Relaxed crystal structures

Al3BC3 (Pnma), relaxed in r2SCAN:
{"group": "Pnma", "cell": {"a": 15.846, "b": 3.407, "c": 5.903}, "sites": [["Al", "4c", 0.2635, 0.25, 0.2508], ["Al", "4c", 0.1225, 0.25, 0.5701], ["Al", "4c", 0.3774, 0.25, 0.5944], ["B", "4c", 0.9927, 0.25, 0.2494], ["C", "4c", 0.0833, 0.25, 0.2478], ["C", "4c", 0.9023, 0.25, 0.2508], ["C", "4c", 0.2501, 0.25, 0.5838]]}

AlB3C3 (Pnma), relaxed in r2SCAN:
{"group": "Pnma", "cell": {"a": 7.563, "b": 2.715, "c": 13.363}, "sites": [["Al", "4c", 0.0708, 0.25, 0.8941], ["B", "4c", 0.3696, 0.25, 0.7301], ["B", "4c", 0.6877, 0.25, 0.1034], ["B", "4c", 0.1898, 0.25, 0.06], ["C", "4c", 0.3261, 0.25, 0.8415], ["C", "4c", 0.7918, 0.25, 0.9981], ["C", "4c", 0.1066, 0.25, 0.169]]}

AlB3C3 (Pnma), relaxed in r2SCAN:
{"group": "Pnma", "cell": {"a": 7.127, "b": 2.732, "c": 12.769}, "sites": [["Al", "4c", 0.5191, 0.25, 0.173], ["B", "4c", 0.1389, 0.25, 0.1649], ["B", "4c", 0.7163, 0.25, 0.9804], ["B", "4c", 0.1465, 0.25, 0.8638], ["C", "4c", 0.2925, 0.25, 0.0807], ["C", "4c", 0.7698, 0.25, 0.0995], ["C", "4c", 0.9571, 0.25, 0.7933]]}

MgAl2GeC3 (Pnma), relaxed in r2SCAN:
{"group": "Pnma", "cell": {"a": 16.913, "b": 3.31, "c": 5.769}, "sites": [["Mg", "4c", -0.0052, 0.25, 0.2511], ["Ge", "4c", 0.1293, 0.25, 0.5679], ["Al", "4c", 0.3717, 0.25, 0.5859], ["Al", "4c", 0.2353, 0.25, 0.9107], ["C", "4c", 0.0984, 0.25, 0.9084], ["C", "4c", 0.413, 0.25, 0.9111], ["C", "4c", 0.2484, 0.25, 0.5773]]}

AlB3C3 (C2/m), relaxed in r2SCAN:
{"group": "I2/m", "cell": {"a": 7.214, "b": 2.73, "c": 12.618, "beta": 91.78}, "sites": [["Al", "4i", 0.2484, 0, 0.925], ["B", "4i", 0.6176, 0, 0.9109], ["B", "4i", 0.0349, 0, 0.7366], ["B", "4i", 0.5937, 0, 0.6085], ["C", "4i", 0.4618, 0, 0.8249], ["C", "4i", 0.9924, 0, 0.8587], ["C", "4i", 0.787, 0, 0.5463]]}
